Relaxed crystal structures

Li3Cu4CoO8 (C2/m), relaxed in r2SCAN:
{"group": "C2/m", "cell": {"a": 10.626, "b": 5.583, "c": 5.5, "beta": 118.94}, "sites": [["Li", "2a", 0, 0, 0], ["Li", "4f", 0.25, 0.25, 0.5], ["Cu", "2b", 0, 0.5, 0], ["Cu", "2c", 0, 0, 0.5], ["Cu", "4e", 0.25, 0.25, 0], ["Co", "2d", 0, 0.5, 0.5], ["O", "4i", 0.2064, 0, 0.7397], ["O", "4i", 0.2975, 0, 0.2656], ["O", "8j", 0.0265, 0.2683, 0.2714]]}

Sr2Cu2O5 (Pbam), relaxed in r2SCAN:
{"group": "Pbam", "cell": {"a": 5.481, "b": 10.898, "c": 3.695}, "sites": [["Sr", "4h", 0.2832, 0.3652, 0.5], ["Cu", "4g", 0.2563, 0.1218, 0], ["O", "4h", 0.2976, 0.0974, 0.5], ["O", "4g", 0.0104, 0.2679, 0], ["O", "2a", 0, 0, 0]]}

Ba2YCu3O7 (Pmmm), relaxed in PBEsol:
{"group": "Pmmm", "cell": {"a": 3.786, "b": 3.859, "c": 11.499}, "sites": [["Y", "1h", 0.5, 0.5, 0.5], ["Ba", "2t", 0.5, 0.5, 0.181], ["Cu", "1a", 0, 0, 0], ["Cu", "2q", 0, 0, 0.3511], ["O", "1e", 0, 0.5, 0], ["O", "2s", 0.5, 0, 0.3778], ["O", "2r", 0, 0.5, 0.3768], ["O", "2q", 0, 0, 0.1615]]}

KCuO3 (Pm-3m), relaxed in r2SCAN:
{"group": "Pm-3m", "cell": {"a": 3.874}, "sites": [["K", "1b", 0.5, 0.5, 0.5], ["Cu", "1a", 0, 0, 0], ["O", "3d", 0.5, 0, 0]]}

Cu20Ge19O30 (P2/m), relaxed in r2SCAN:
{"group": "P2/m", "cell": {"a": 4.403, "b": 2.849, "c": 59.594, "beta": 92.16}, "sites": [["Ge", "1a", 0, 0, 0], ["Ge", "2n", 0.519, 0.5, 0.0372], ["Ge", "2m", 0.0377, 0, 0.0745], ["Ge", "2n", 0.5572, 0.5, 0.1117], ["Ge", "2m", 0.0753, 0, 0.149], ["Ge", "2n", 0.5957, 0.5, 0.1862], ["Ge", "2m", 0.1134, 0, 0.2236], ["Ge", "2n", 0.6452, 0.5, 0.2606], ["O", "2n", 0.8115, 0.5, 0.0143], ["O", "2m", 0.3158, 0, 0.023], ["O", "2m", 0.722, 0, 0.0516], ["O", "2n", 0.2268, 0.5, 0.0602], ["O", "2n", 0.8494, 0.5, 0.0889], ["O", "2m", 0.3531, 0, 0.0975], ["O", "2m", 0.7603, 0, 0.1261], ["O", "2n", 0.2658, 0.5, 0.1349], ["O", "2n", 0.8865, 0.5, 0.1634], ["O", "2m", 0.3893, 0, 0.1723], ["O", "2m", 0.7999, 0, 0.2006], ["O", "2n", 0.3066, 0.5, 0.2098], ["O", "2n", 0.9119, 0.5, 0.2376], ["O", "2m", 0.3992, 0, 0.2483], ["O", "2m", 0.7904, 0, 0.2773], ["Cu", "2m", 0.8236, 0, 0.3128], ["Cu", "2n", 0.3259, 0.5, 0.315], ["Cu", "2m", 0.4778, 0, 0.3466], ["Cu", "2n", 0.9656, 0.5, 0.3459], ["Cu", "2m", 0.1145, 0, 0.379], ["Cu", "2n", 0.615, 0.5, 0.3796], ["Ge", "2m", 0.8208, 0, 0.4147], ["Ge", "2n", 0.3205, 0.5, 0.4149], ["Cu", "2m", 0.5315, 0, 0.4504], ["Cu", "2n", 1.0311, 0.5, 0.4505], ["Cu", "2m", 0.1748, 0, 0.4835], ["Cu", "2n", 0.6757, 0.5, 0.4835]]}

LiCuTi2O3 (P4/mmm), relaxed in r2SCAN:
{"group": "P4/mmm", "cell": {"a": 2.89, "c": 8.154}, "sites": [["Li", "1a", 0, 0, 0], ["O", "1c", 0.5, 0.5, 0], ["Ti", "2h", 0.5, 0.5, 0.2459], ["O", "2g", 0, 0, 0.2299], ["Cu", "1b", 0, 0, 0.5]]}

LiCu3Ti5O6 (I4mm), relaxed in r2SCAN:
{"group": "I4mm", "cell": {"a": 2.916, "c": 35.136}, "sites": [["O", "2a", 0, 0, 0.0015], ["Ti", "2a", 0, 0, 0.4845], ["Ti", "2a", 0, 0, 0.0604], ["O", "2a", 0, 0, 0.554], ["O", "2a", 0, 0, 0.1133], ["Li", "2a", 0, 0, 0.6155], ["Ti", "2a", 0, 0, 0.175], ["O", "2a", 0, 0, 0.6691], ["O", "2a", 0, 0, 0.2392], ["Ti", "2a", 0, 0, 0.7299], ["Ti", "2a", 0, 0, 0.3068], ["O", "2a", 0, 0, 0.7902], ["Cu", "2a", 0, 0, 0.8583], ["Cu", "2a", 0, 0, 0.3954], ["Cu", "2a", 0, 0, 0.9326]]}

Sr2YCu3O7 (Pmmm), relaxed in r2SCAN:
{"group": "Pmmm", "cell": {"a": 3.701, "b": 3.84, "c": 11.359}, "sites": [["Y", "1h", 0.5, 0.5, 0.5], ["Sr", "2t", 0.5, 0.5, 0.1802], ["Cu", "1a", 0, 0, 0], ["Cu", "2q", 0, 0, 0.3494], ["O", "1e", 0, 0.5, 0], ["O", "2s", 0.5, 0, 0.3757], ["O", "2r", 0, 0.5, 0.3707], ["O", "2q", 0, 0, 0.1621]]}
